Relaxed point defects in Sr4Ga6O13 (Iba2)

Each is one defect in a periodic cell, named by the atoms that it adds and removes. Nearby atoms may have rearranged, and its site needn't be the most stable one. Unless it was free, the lattice is the bulk crystal's, which may come from another functional.

O in place of one Sr atom (Ga24O53Sr15, charge -2), loosely relaxed in r2SCAN:
92
Lattice="0 0 -10.5978 -10.7507 0 0 -5.3753 9.9633 -2.6494" pbc="T T T"
Ga -14.753 9.251 -12.882
O -5.323 5.093 -11.923
O -5.398 9.925 -11.808
O -9.943 9.092 -11.31
O -13.757 9.244 -11.065
O -6.635 2.799 -10.777
O -12.03 7.13 -10.752
O -1.391 2.412 -10.658
Sr -3.959 3.21 -10.656
Ga -6.715 4.778 -10.655
Ga -12.051 5.143 -10.664
Sr -9.334 6.701 -10.721
Ga -6.561 0.935 -10.58
Sr -9.438 3.116 -10.626
Sr -4.063 6.853 -10.601
O -6.775 7.504 -10.634
Ga -11.881 9.016 -10.621
Ga -1.374 0.629 -10.313
Ga -6.764 9.286 -10.267
O -2.713 5.023 -9.354
O -10.77 4.851 -9.312
O -8.1 4.925 -9.337
O -5.421 5.097 -9.294
O -5.359 9.9 -9.166
O -6.245 0.9 -8.674
O -11.61 9.079 -8.694
O -7.72 9.252 -8.452
O -2.378 0.695 -8.45
O -9.568 7.179 -8.323
O -4.126 2.831 -8.095
Ga -9.59 9.004 -8.066
Ga -4.239 0.947 -7.968
O -9.337 2.411 -7.987
Sr -12.04 3.073 -7.966
Ga -4.052 4.843 -7.994
Sr -12.153 6.733 -8.02
Sr -6.736 6.896 -7.961
O -14.699 7.471 -8.01
Sr -6.794 3.26 -7.918
Ga -9.425 5.294 -7.933
Ga -9.334 0.659 -7.554
Ga -14.775 9.239 -7.604
O -10.762 4.799 -6.722
O -2.656 4.917 -6.69
O -8.006 5.062 -6.722
O -5.351 5.115 -6.64
O -5.454 9.808 -6.512
O -4.492 0.854 -6.057
O -9.758 9.059 -6.088
O -13.803 9.268 -5.765
O -8.419 0.66 -5.741
O -8.618 8.159 -5.729
O -12.132 7.157 -5.454
O -1.409 2.405 -5.352
O -6.622 2.709 -5.42
Sr -9.353 3.217 -5.357
Sr -4.042 3.251 -5.368
Ga -11.99 5.208 -5.373
Ga -6.524 0.889 -5.323
Ga -6.772 5.367 -5.32
Sr -3.979 6.833 -5.309
O -6.402 7.299 -5.171
Ga -11.976 8.98 -5.233
Ga -7.031 9.062 -4.962
Ga -1.417 0.662 -4.905
O -13.443 5.016 -4.051
O -10.811 4.776 -3.994
O -8.046 4.905 -4.015
O -5.398 5.052 -3.985
O -5.481 9.825 -3.863
O -6.096 0.709 -3.379
O -11.634 9.072 -3.344
O -2.347 0.756 -3.064
O -7.781 9.187 -3.082
O -4.159 2.831 -2.775
Sr -6.808 3.186 -2.814
Ga -9.428 5.26 -2.819
O -9.424 2.364 -2.71
Sr -12.034 3.089 -2.692
Ga -4.042 4.818 -2.708
Sr -12.149 6.703 -2.718
Ga -9.643 8.981 -2.662
Ga -4.199 0.973 -2.618
Sr -6.662 6.845 -2.595
O -9.57 7.136 -2.613
O -14.691 7.473 -2.641
Ga -9.524 0.605 -2.312
O -10.702 4.849 -1.384
O -2.651 4.895 -1.393
O -8.032 4.985 -1.42
O -4.539 0.849 -0.722
O -8.441 0.682 -0.468

O in place of one Sr atom (Ga24O53Sr15, charge -4), loosely relaxed in r2SCAN:
92
Lattice="0 0 -10.5978 -10.7507 0 0 -5.3753 9.9633 -2.6494" pbc="T T T"
Ga -14.741 9.092 -12.953
O -5.333 5.135 -11.903
O -9.812 9.19 -11.279
O -13.791 9.256 -11.05
O -6.545 2.812 -10.762
Sr -9.413 6.668 -10.757
Sr -4.062 3.254 -10.683
Ga -6.774 4.781 -10.663
O -11.926 7.246 -10.737
O -6.726 7.574 -10.699
Ga -6.628 0.938 -10.601
Ga -12.031 4.624 -10.591
Ga -11.889 9.073 -10.598
Sr -3.994 6.871 -10.5
Ga -1.219 0.959 -10.356
O -1.681 2.738 -10.289
Ga -6.77 9.336 -10.312
O -10.709 0.075 -9.257
O -8.059 5.095 -9.333
O -5.45 5.081 -9.274
O -2.76 5.095 -9.328
O -10.848 4.966 -9.204
O -6.274 0.888 -8.687
O -11.568 9.137 -8.656
O -7.755 9.252 -8.472
O -2.31 0.836 -8.339
Sr -6.89 3.218 -8.076
Sr -12.149 6.759 -8.08
O -9.505 7.162 -8.102
O -4.225 2.843 -8.044
Ga -4.051 4.783 -7.989
Ga -9.417 5.176 -8.031
Sr -6.715 6.911 -7.97
Ga -4.17 0.98 -7.885
O -14.68 7.612 -7.937
Ga -9.616 9.027 -7.937
O -9.378 2.507 -7.803
Sr -11.968 3.1 -7.837
Ga -9.393 0.704 -7.683
Ga -14.644 9.389 -7.524
O -13.36 4.893 -6.689
O -8.011 5.051 -6.716
O -10.756 0.034 -6.554
O -10.663 4.927 -6.592
O -5.29 5.209 -6.618
O -4.499 0.929 -5.968
O -9.997 9.045 -6.026
O -8.333 0.759 -5.798
O -13.708 9.449 -5.785
O -6.548 2.883 -5.482
Sr -9.393 3.096 -5.356
Ga -6.682 4.871 -5.36
O -12.048 7.174 -5.435
O -6.962 7.616 -5.431
Ga -6.477 0.992 -5.294
O -1.425 2.441 -5.32
Sr -3.947 3.297 -5.297
Ga -12.047 5.217 -5.325
Sr -9.317 6.749 -5.262
Sr -4.03 6.996 -5.325
Ga -11.894 9.075 -5.284
Ga -1.42 0.65 -4.943
Ga -6.609 9.376 -4.858
O -8.07 4.89 -4.056
O -10.757 4.803 -3.958
O -13.443 5.118 -4.039
O -5.387 5.231 -3.976
O -4.965 8.811 -3.974
O -10.725 0.072 -3.875
O -6.154 0.964 -3.392
O -11.676 9.133 -3.375
O -2.436 0.607 -3.245
O -7.599 9.451 -3.057
O -9.111 2.542 -2.863
O -4.078 2.826 -2.809
O -9.432 7.349 -2.806
Ga -4.233 0.941 -2.699
Sr -12.206 3.056 -2.733
Sr -6.601 3.285 -2.719
Sr -6.799 6.958 -2.694
Ga -9.367 4.47 -2.598
Ga -3.981 5.228 -2.631
Sr -11.945 6.696 -2.587
Ga -9.48 9.168 -2.615
O -14.448 7.225 -2.344
Ga -9.444 0.804 -2.11
O -11.195 1.188 -1.486
O -7.971 5.098 -1.478
O -13.359 4.844 -1.363
O -10.718 4.8 -1.348
O -4.515 0.89 -0.769
O -8.474 0.66 -0.437

O in place of one Ga atom (Ga23O53Sr16, charge +1, atomic moments summing to 1.8 μB), loosely relaxed in r2SCAN:
92
Lattice="0 0 -10.5978 -10.7507 0 0 -5.3753 9.9633 -2.6494" pbc="T T T"
Ga -14.746 9.305 -12.893
O -5.329 5.154 -11.947
O -10.708 4.84 -11.836
O -5.397 9.915 -11.78
O -9.964 9.061 -11.356
O -13.726 9.238 -11.097
O -6.584 2.811 -10.821
Ga -12.192 5.238 -10.777
Sr -3.918 3.194 -10.675
Ga -6.626 4.773 -10.693
O -11.986 7.131 -10.727
Ga -6.492 0.946 -10.62
O -1.385 2.43 -10.589
Sr -9.419 3.039 -10.565
Sr -9.3 6.759 -10.558
Sr -4.157 6.943 -10.564
O -6.774 7.499 -10.62
Ga -11.863 9.053 -10.625
Ga -1.401 0.641 -10.236
Ga -6.769 9.264 -10.205
O -8.044 4.911 -9.544
O -13.389 5.045 -9.379
O -5.365 5.075 -9.278
O -10.756 4.734 -9.066
O -16.089 9.91 -9.136
O -6.199 0.935 -8.694
O -11.651 9.139 -8.72
O -2.402 0.634 -8.434
O -7.696 9.296 -8.405
O -4.036 2.819 -8.106
Sr -12.166 6.835 -8.053
O -9.511 7.314 -8.141
Ga -4.268 0.94 -7.988
O -9.364 2.361 -8.002
Sr -6.912 3.252 -8.025
Ga -3.995 4.783 -8.012
O -9.946 5.024 -7.979
Sr -6.824 6.793 -7.988
O -14.671 7.504 -7.974
Ga -9.589 9.118 -7.957
Sr -12.096 2.887 -7.921
Ga -9.325 0.624 -7.569
Ga -14.72 9.276 -7.58
O -10.585 4.721 -6.814
O -13.232 4.847 -6.773
O -7.942 5.026 -6.59
O -5.208 5.084 -6.622
O -16.098 9.956 -6.469
O -4.523 0.9 -6.058
O -9.898 9.119 -6.001
O -13.737 9.246 -5.75
O -8.399 0.725 -5.739
Sr -9.275 6.752 -5.508
O -11.941 7.131 -5.517
O -6.599 2.813 -5.427
Sr -3.923 3.189 -5.388
Ga -6.632 4.777 -5.357
Ga -6.52 0.94 -5.312
O -1.343 2.448 -5.331
Sr -9.386 3.048 -5.326
Ga -12.21 5.242 -5.294
Sr -4.198 6.966 -5.313
O -6.773 7.537 -5.343
Ga -11.853 9.045 -5.329
Ga -1.345 0.677 -4.923
Ga -6.78 9.3 -4.939
O -10.838 4.845 -4.098
O -2.847 5.152 -4.096
O -8.146 4.911 -4.011
O -5.495 5.132 -3.957
O -6.224 0.891 -3.393
O -11.596 9.097 -3.409
O -2.355 0.732 -3.116
O -7.765 9.239 -3.13
O -4.129 2.837 -2.818
O -9.573 7.132 -2.84
O -9.385 2.447 -2.686
Sr -6.843 3.173 -2.732
Ga -4.101 4.804 -2.731
Ga -9.514 5.21 -2.723
Sr -12.262 6.849 -2.742
Sr -6.703 6.919 -2.654
O -14.754 7.534 -2.688
Ga -9.639 9.012 -2.681
Ga -4.234 0.953 -2.643
Sr -12.03 3.038 -2.645
Ga -9.355 0.672 -2.288
O -2.668 4.909 -1.5
O -8.059 5.038 -1.477
O -0.011 0.014 -1.184
O -4.523 0.884 -0.726
O -8.379 0.715 -0.47

O in place of one Ga atom (Ga23O53Sr16, charge -1), loosely relaxed in r2SCAN:
92
Lattice="0 0 -10.5978 -10.7507 0 0 -5.3753 9.9633 -2.6494" pbc="T T T"
Ga -14.732 9.331 -12.873
O -5.336 5.114 -11.954
O -9.996 9.107 -11.468
O -13.827 9.307 -11.087
O -6.688 2.864 -10.757
O -12.009 7.14 -10.789
O -1.415 2.491 -10.654
Sr -9.44 3.127 -10.703
Sr -3.958 3.263 -10.689
Ga -6.709 4.807 -10.668
Ga -12.061 5.184 -10.665
O -6.732 7.52 -10.691
Ga -11.908 9.053 -10.658
Ga -6.561 0.979 -10.566
Sr -9.311 6.848 -10.595
Sr -4.048 6.887 -10.626
Ga -6.714 9.306 -10.391
Ga -1.44 0.715 -10.275
O -13.44 5.112 -9.361
O -10.754 4.91 -9.281
O -8.082 4.893 -9.335
O -5.402 5.132 -9.311
O -10.767 0.104 -9.162
O -11.872 9.082 -8.797
O -6.325 0.93 -8.687
O -2.4 0.704 -8.462
O -7.654 9.147 -8.497
O -9.115 8.76 -8.344
O -4.046 2.863 -8.235
Ga -4.297 0.916 -8.05
O -9.388 2.571 -7.972
Sr -12.137 3.082 -7.98
Sr -6.66 3.208 -7.987
Ga -9.386 4.624 -7.993
Ga -4.013 4.821 -8.026
Sr -12.084 6.806 -8.027
O -9.164 7.359 -7.981
O -14.737 7.529 -7.954
Sr -6.626 6.807 -7.938
Ga -14.637 9.3 -7.561
Ga -9.363 0.742 -7.542
O -13.372 4.912 -6.719
O -8.002 4.968 -6.721
O -10.676 4.859 -6.648
O -5.304 5.046 -6.639
O -0.096 0.071 -6.524
O -16.096 9.96 -6.517
O -4.713 1.122 -6.27
O -8.46 0.789 -5.78
O -13.711 9.294 -5.739
O -11.995 7.138 -5.463
Ga -6.368 0.852 -5.421
Sr -3.944 3.19 -5.366
Ga -12.073 5.171 -5.364
Sr -9.287 6.711 -5.418
O -1.425 2.432 -5.331
O -6.693 2.797 -5.339
Ga -6.701 4.732 -5.342
Sr -4.082 6.875 -5.311
O -6.742 7.497 -5.332
Sr -9.451 3.065 -5.208
Ga -11.829 9.006 -5.167
Ga -1.384 0.664 -4.929
O -9.864 8.982 -4.945
Ga -6.849 9.26 -4.911
O -2.745 5.071 -4.067
O -10.822 4.839 -3.986
O -8.112 4.91 -4.048
O -5.433 5.089 -3.992
O -6.012 0.711 -3.493
O -2.415 0.644 -3.196
O -11.823 9.109 -3.226
O -7.768 9.286 -3.127
Ga -9.719 9.019 -2.89
O -4.105 2.805 -2.775
O -9.52 7.112 -2.766
O -9.37 2.439 -2.696
Sr -12.088 3.096 -2.664
Sr -6.801 3.146 -2.739
Ga -4.063 4.79 -2.719
Ga -9.437 5.203 -2.701
Sr -12.183 6.746 -2.714
Sr -6.706 6.859 -2.672
O -14.785 7.561 -2.687
Ga -4.252 0.896 -2.574
Ga -9.398 0.664 -2.287
O -10.721 4.837 -1.35
O -13.406 4.939 -1.424
O -8.042 5.059 -1.397
O -0.068 0.036 -1.219
O -4.651 0.995 -0.611
O -8.47 0.795 -0.47

O in place of one Ga atom (Ga23O53Sr16, charge -3), loosely relaxed in r2SCAN:
92
Lattice="0 0 -10.5978 -10.7507 0 0 -5.3753 9.9633 -2.6494" pbc="T T T"
Ga -14.623 9.252 -12.719
O -5.575 9.487 -11.954
O -5.285 5.13 -11.888
O -13.569 8.913 -11.255
O -9.879 9.03 -11.335
O -6.62 2.812 -10.813
Sr -9.444 3.06 -10.741
Sr -3.957 3.205 -10.663
Ga -6.54 0.933 -10.588
O -1.448 2.413 -10.585
Ga -6.708 4.804 -10.647
Ga -12.063 5.135 -10.634
Sr -9.306 6.719 -10.624
Sr -4.08 6.88 -10.551
O -11.839 7.048 -10.64
Ga -11.857 8.976 -10.613
O -6.763 7.425 -10.506
Ga -1.376 0.611 -10.295
Ga -6.625 9.252 -10.312
O -8.143 4.86 -9.414
O -2.789 5.074 -9.381
O -10.858 4.767 -9.253
O -5.469 5.009 -9.235
O -6.133 0.861 -8.696
O -9.06 1.994 -8.655
O -11.59 9.063 -8.681
O -2.345 0.654 -8.417
O -7.802 9.189 -8.383
O -4.083 2.779 -8.083
O -9.542 7.073 -8.093
O -14.753 7.585 -8.06
Sr -6.929 3.092 -8.012
Ga -4.049 4.727 -7.994
Ga -9.425 4.982 -7.985
Sr -12.152 6.717 -8.012
Sr -6.673 6.868 -7.953
Ga -4.212 0.891 -7.942
Sr -11.973 2.973 -7.914
Ga -9.639 8.97 -7.944
Ga -14.859 9.398 -7.893
O -9.45 2.992 -7.631
O -13.329 4.841 -6.748
O -7.919 5.148 -6.747
O -5.232 5.132 -6.584
O -10.666 4.914 -6.545
O -5.376 9.938 -6.502
O -0.112 0.104 -6.436
O -4.535 0.865 -6.013
O -9.954 9.038 -6.016
O -13.724 9.205 -5.641
O -8.324 0.813 -5.452
O -6.528 2.839 -5.438
Sr -3.935 3.203 -5.362
Ga -6.691 4.792 -5.374
Sr -9.311 6.719 -5.399
O -12.006 7.117 -5.411
Ga -6.502 0.926 -5.253
O -1.44 2.445 -5.26
Ga -12.086 5.157 -5.335
Sr -4.084 6.954 -5.326
O -6.761 7.537 -5.317
Ga -11.893 9.01 -5.269
Sr -9.528 2.965 -5.199
Ga -1.4 0.628 -5.015
Ga -6.798 9.322 -4.996
O -8.184 4.836 -4.12
O -2.797 5.087 -4.09
O -10.884 4.833 -3.912
O -5.506 5.139 -3.937
O -11.563 9.065 -3.352
O -6.165 0.908 -3.318
O -2.441 0.711 -3.158
O -7.82 9.25 -3.196
O -4.126 2.857 -2.782
O -9.522 7.129 -2.823
O -14.76 7.513 -2.808
Ga -4.281 0.946 -2.65
O -9.342 2.415 -2.664
Sr -6.808 3.236 -2.743
Ga -4.067 4.847 -2.711
Ga -9.431 5.187 -2.724
Sr -12.221 6.767 -2.668
Ga -9.649 9.019 -2.668
Sr -12.076 3.042 -2.629
Sr -6.603 6.991 -2.611
Ga -9.364 0.62 -2.309
O -7.968 5.1 -1.471
O -13.364 4.889 -1.425
O -0.129 0.185 -1.261
O -10.669 4.851 -1.326
O -4.557 0.901 -0.731
O -8.402 0.658 -0.464

O in place of one Ga atom (Ga23O53Sr16, charge -5), loosely relaxed in r2SCAN:
92
Lattice="0 0 -10.5978 -10.7507 0 0 -5.3753 9.9633 -2.6494" pbc="T T T"
Ga -14.808 9.303 -13.062
O -5.56 9.692 -11.985
O -5.248 5.207 -11.949
O -13.743 9.163 -11.54
O -9.799 9.107 -11.433
Ga -11.802 9.077 -11.304
Ga -6.458 1.053 -10.818
O -6.601 2.991 -10.773
O -11.83 7.13 -10.842
Ga -6.672 4.952 -10.675
Ga -12.011 5.216 -10.668
O -6.752 7.405 -10.697
O -1.409 2.429 -10.649
Sr -9.373 3.096 -10.583
Sr -3.945 3.357 -10.627
Sr -9.253 6.874 -10.608
Sr -4.072 7.048 -10.609
Ga -6.548 9.246 -10.32
Ga -1.534 0.664 -10.222
O -12.413 9.478 -9.547
O -8.084 4.899 -9.37
O -13.439 5.28 -9.409
O -15.597 9.391 -9.416
O -10.789 4.719 -9.295
O -5.392 5.235 -9.287
O -6.119 1.055 -8.908
O -7.451 9.215 -8.657
O -2.29 0.732 -8.404
O -3.97 2.953 -8.196
Ga -4.228 0.963 -8.106
Sr -6.683 3.234 -8.071
Sr -11.994 7.229 -8.141
Sr -12.123 3.103 -7.979
Ga -3.975 5.036 -8.017
Ga -9.438 5.138 -8.01
Sr -6.793 6.901 -7.961
O -9.472 6.977 -8.013
O -9.092 2.171 -7.934
O -14.658 7.389 -7.793
Ga -14.801 9.227 -7.563
Ga -8.747 0.422 -7.437
O -11.392 9.358 -7.089
O -13.352 4.934 -6.728
O -7.996 4.917 -6.717
O -10.68 4.702 -6.63
O -5.314 5.047 -6.638
O -5.524 9.906 -6.599
O -4.708 1.039 -6.328
O -13.838 9.2 -5.653
Ga -6.43 0.75 -5.583
O -8.476 0.795 -5.375
O -1.446 2.35 -5.376
Sr -3.964 3.159 -5.445
Ga -6.698 4.704 -5.368
Ga -12.049 5.176 -5.407
Sr -9.314 6.767 -5.446
O -6.773 7.51 -5.376
Ga -11.852 9.066 -5.356
O -6.6 2.734 -5.309
Sr -9.409 3.027 -5.327
Sr -4.052 6.832 -5.314
O -11.996 7.117 -5.339
Ga -6.769 9.29 -4.972
Ga -1.65 0.607 -4.911
O -9.917 9.008 -4.807
O -8.117 4.928 -4.093
O -2.734 4.97 -4.1
O -10.825 4.807 -3.991
O -5.441 5.061 -3.993
O -7.703 9.203 -3.191
O -2.506 0.648 -3.146
O -4.058 7.502 -2.898
O -4.136 2.806 -2.764
Sr -12.167 6.698 -2.775
O -9.492 7.063 -2.759
O -11.656 9.043 -2.753
Ga -9.648 8.986 -2.832
O -9.367 2.5 -2.73
Sr -6.803 3.246 -2.724
Ga -4.03 4.784 -2.733
Ga -9.42 5.158 -2.716
Sr -6.666 6.899 -2.696
Sr -12.027 3.039 -2.649
Ga -9.26 0.741 -2.295
Ga -4.277 0.938 -2.307
O -6.282 0.96 -2.188
O -13.329 4.898 -1.459
O -7.984 5.09 -1.441
O -10.758 0.112 -1.323
O -10.659 4.761 -1.343
O -8.439 0.812 -0.521
O -4.311 1.018 -0.391

O in place of one Ga atom (Ga23O53Sr16, charge -2, atomic moments summing to 0.9 μB), loosely relaxed in r2SCAN:
92
Lattice="0 0 -10.5978 -10.7507 0 0 -5.3753 9.9633 -2.6494" pbc="T T T"
Ga -14.624 9.245 -12.736
O -5.291 5.131 -11.89
O -5.569 9.492 -11.937
O -9.902 9.033 -11.339
O -13.574 8.964 -11.242
O -6.637 2.827 -10.784
Sr -9.453 3.06 -10.747
Sr -3.962 3.215 -10.671
Ga -6.532 0.939 -10.588
O -1.402 2.401 -10.573
Ga -6.714 4.825 -10.646
Ga -12.053 5.132 -10.626
Sr -9.305 6.735 -10.648
Sr -4.075 6.886 -10.57
O -11.857 7.045 -10.628
Ga -11.854 8.988 -10.614
O -6.788 7.42 -10.503
Ga -1.376 0.597 -10.294
Ga -6.639 9.251 -10.315
O -8.17 4.814 -9.392
O -2.773 5.064 -9.369
O -10.837 4.73 -9.235
O -5.475 5.043 -9.237
O -6.131 0.889 -8.687
O -11.583 9.076 -8.681
O -8.972 1.816 -8.604
O -2.362 0.654 -8.426
O -7.814 9.197 -8.386
O -4.087 2.81 -8.081
O -9.557 7.094 -8.092
O -14.747 7.577 -8.063
Sr -6.81 3.166 -8.007
Ga -4.054 4.777 -7.994
Ga -9.436 5.137 -7.996
Sr -12.192 6.758 -8.012
Ga -4.226 0.903 -7.947
Sr -12.105 3.019 -7.922
Sr -6.658 6.905 -7.936
Ga -9.646 9.008 -7.942
Ga -14.865 9.394 -7.897
O -9.505 2.686 -7.731
O -7.951 5.109 -6.758
O -13.354 4.893 -6.73
O -10.65 4.813 -6.582
O -5.267 5.131 -6.599
O -5.375 9.934 -6.501
O -0.118 0.084 -6.433
O -4.541 0.889 -6.021
O -9.948 9.045 -6.017
O -13.712 9.193 -5.644
O -8.335 0.813 -5.476
O -6.551 2.852 -5.444
Ga -6.701 4.806 -5.36
Sr -9.315 6.73 -5.374
O -11.965 7.106 -5.432
Ga -6.513 0.94 -5.254
O -1.446 2.452 -5.278
Sr -3.95 3.22 -5.348
Ga -12.07 5.15 -5.346
Sr -4.08 6.946 -5.315
O -6.781 7.526 -5.33
Ga -11.882 9.012 -5.271
Sr -9.513 2.977 -5.196
Ga -1.399 0.636 -5.017
Ga -6.795 9.316 -5
O -8.171 4.848 -4.11
O -2.77 5.081 -4.079
O -10.857 4.836 -3.933
O -5.488 5.141 -3.945
O -11.561 9.064 -3.353
O -6.162 0.914 -3.326
O -2.431 0.717 -3.154
O -7.825 9.248 -3.201
O -4.117 2.866 -2.775
O -9.516 7.125 -2.806
O -14.74 7.492 -2.78
O -9.346 2.411 -2.658
Sr -6.793 3.239 -2.728
Ga -4.059 4.866 -2.706
Ga -9.427 5.183 -2.719
Sr -12.208 6.761 -2.672
Ga -9.654 9.024 -2.671
Ga -4.274 0.954 -2.65
Sr -12.075 3.051 -2.646
Sr -6.601 6.987 -2.617
Ga -9.363 0.608 -2.316
O -7.977 5.093 -1.455
O -13.359 4.891 -1.412
O -10.664 4.835 -1.319
O -0.099 0.114 -1.247
O -4.562 0.91 -0.729
O -8.397 0.667 -0.463

Sr in place of one O atom (Ga24O51Sr17, charge +2), loosely relaxed in r2SCAN:
92
Lattice="0 0 -10.5978 -10.7507 0 0 -5.3753 9.9633 -2.6494" pbc="T T T"
Ga -14.757 9.229 -12.91
O -5.355 5.155 -11.945
O -5.381 9.949 -11.804
O -13.845 9.153 -11.079
Sr -9.336 6.613 -10.896
O -9.919 9.006 -10.907
O -11.976 7.115 -10.824
O -6.595 2.815 -10.713
Ga -6.7 4.786 -10.656
O -6.768 7.513 -10.663
O -1.401 2.48 -10.625
Sr -3.968 3.347 -10.6
Ga -12.076 5.199 -10.635
Sr -4.077 6.861 -10.596
Ga -11.991 8.966 -10.579
Sr -9.466 3.039 -10.455
Ga -6.557 0.983 -10.335
Ga -6.712 9.29 -10.3
Ga -1.442 0.727 -10.157
O -4.507 0.952 -10.163
O -8.099 4.919 -9.368
O -10.792 4.88 -9.28
O -13.458 5.096 -9.303
O -5.413 5.117 -9.294
Ga -9.616 8.979 -9.104
O -11.596 8.997 -8.699
O -7.75 9.294 -8.509
O -2.339 0.731 -8.402
O -6.444 0.85 -8.437
Ga -4.291 1.046 -8.248
O -9.45 7.221 -8.245
O -9.354 2.429 -7.979
O -4.116 2.92 -8.035
Sr -12.105 3.123 -8.043
Sr -6.786 3.251 -7.999
Ga -4.055 4.851 -7.971
Ga -9.42 5.217 -8.033
Sr -6.685 6.861 -8.02
Sr -12.137 6.748 -7.896
O -14.754 7.537 -7.897
Ga -9.323 0.652 -7.627
Ga -14.733 9.319 -7.581
O -8.052 5.024 -6.689
O -10.71 4.848 -6.631
O -13.418 4.965 -6.634
O -5.367 5.151 -6.633
O -10.752 0.071 -6.487
Sr -9.279 8.849 -6.484
O -4.55 0.897 -6.184
O -8.324 0.652 -5.807
O -13.798 9.337 -5.71
O -11.421 7.596 -5.6
O -7.178 7.734 -5.525
Ga -6.414 0.866 -5.436
O -1.415 2.565 -5.407
O -6.59 2.771 -5.424
Sr -9.354 2.947 -5.439
Sr -4.024 3.158 -5.358
Ga -6.687 4.724 -5.356
Ga -12.084 4.585 -5.337
Sr -4.024 6.819 -5.333
Ga -1.346 0.738 -5.05
Sr -9.394 6.342 -5.078
Ga -12.038 9.234 -5.143
Ga -6.709 9.404 -4.958
O -10.762 4.659 -3.964
O -8.069 4.691 -4.026
O -13.412 5.051 -4.046
O -5.421 5.151 -4.006
O -10.711 0.169 -3.865
O -16.078 9.954 -3.856
O -5.89 0.648 -3.563
O -2.383 0.736 -3.3
O -11.613 9.282 -3.301
O -7.657 9.362 -3.189
Ga -9.574 9.199 -2.984
Sr -12.017 6.743 -2.761
O -9.499 7.359 -2.804
O -14.723 7.454 -2.762
O -4.074 2.942 -2.655
Sr -6.628 3.143 -2.702
Ga -4.031 5.007 -2.69
O -9.277 2.511 -2.642
Ga -9.387 4.468 -2.641
Sr -6.786 6.878 -2.638
Sr -12.182 3.093 -2.543
Ga -4.125 1.148 -2.256
Ga -9.356 0.741 -2.212
O -7.997 4.921 -1.449
O -13.396 5.01 -1.384
O -10.709 4.759 -1.334
O -8.418 0.731 -0.395

Sr in place of one O atom (Ga24O51Sr17, charge +4), loosely relaxed in r2SCAN:
92
Lattice="0 0 -10.5978 -10.7507 0 0 -5.3753 9.9633 -2.6494" pbc="T T T"
Ga -14.778 9.262 -12.92
O -5.376 5.172 -11.931
O -9.803 9.036 -11.073
O -13.796 9.267 -11.13
Sr -9.357 6.523 -10.865
O -11.958 7.136 -10.791
O -6.593 2.815 -10.714
Ga -6.716 4.778 -10.658
O -6.804 7.519 -10.671
Ga -11.983 8.993 -10.683
O -1.45 2.526 -10.632
Sr -3.975 3.39 -10.611
Ga -12.103 5.144 -10.644
Sr -4.101 6.904 -10.606
Ga -6.551 0.972 -10.506
Sr -9.506 3.019 -10.461
Ga -6.708 9.294 -10.359
Ga -1.442 0.777 -10.187
O -8.113 4.905 -9.361
O -10.808 4.878 -9.281
O -13.483 5.135 -9.328
O -5.436 5.13 -9.294
Ga -9.582 8.952 -9.178
O -10.767 0.038 -9.142
O -11.559 9.055 -8.802
O -6.164 0.848 -8.639
O -7.755 9.272 -8.508
O -2.378 0.766 -8.421
O -9.484 7.243 -8.31
Ga -4.244 1.133 -8.07
O -4.102 2.955 -8.091
O -9.343 2.454 -7.952
Sr -12.112 3.178 -7.963
Sr -6.797 3.242 -8.021
Ga -4.069 4.92 -7.984
Ga -9.43 5.188 -8.024
Sr -12.171 6.791 -8.017
Sr -6.689 6.846 -8.027
O -14.784 7.527 -7.906
Ga -9.351 0.681 -7.622
Ga -14.774 9.307 -7.585
O -13.418 5.031 -6.674
O -8.041 5.023 -6.694
O -10.707 4.928 -6.634
O -5.37 5.092 -6.623
O -10.741 0.018 -6.499
Sr -9.232 8.795 -6.516
O -4.507 0.884 -6.161
O -8.332 0.65 -5.774
O -13.789 9.379 -5.733
O -11.685 7.301 -5.463
O -7.196 7.715 -5.472
Ga -6.414 0.859 -5.445
O -1.446 2.474 -5.353
O -6.517 2.708 -5.351
Sr -9.506 2.975 -5.412
Ga -6.705 4.685 -5.353
Ga -12.092 5.148 -5.352
Sr -3.929 3.225 -5.349
Sr -4.15 6.869 -5.331
Ga -1.314 0.697 -5.14
Sr -9.336 6.341 -5.039
Ga -12.116 9.037 -5.006
Ga -6.77 9.368 -4.852
O -13.495 5.152 -4.07
O -8.122 4.624 -4.05
O -10.828 4.746 -3.974
O -5.493 5.178 -3.994
O -0.072 0.086 -3.839
O -5.685 0.434 -3.272
O -11.609 9.124 -3.19
O -7.711 9.314 -3.056
O -2.589 0.66 -3.008
O -9.392 2.521 -2.681
O -4.141 2.995 -2.715
Sr -12.214 3.102 -2.651
Sr -6.694 3.166 -2.707
Ga -9.438 4.495 -2.651
Ga -4.081 5.058 -2.697
Sr -12.051 6.693 -2.679
O -9.483 7.214 -2.735
O -14.787 7.489 -2.734
Sr -6.8 6.854 -2.605
Ga -9.544 9.024 -2.547
Ga -9.419 0.757 -2.254
Ga -4.203 1.253 -2.263
O -8.028 4.872 -1.444
O -13.429 5.015 -1.401
O -10.749 4.733 -1.333
O -10.758 0.058 -1.172
O -8.397 0.704 -0.489
O -4.5 0.935 -0.445
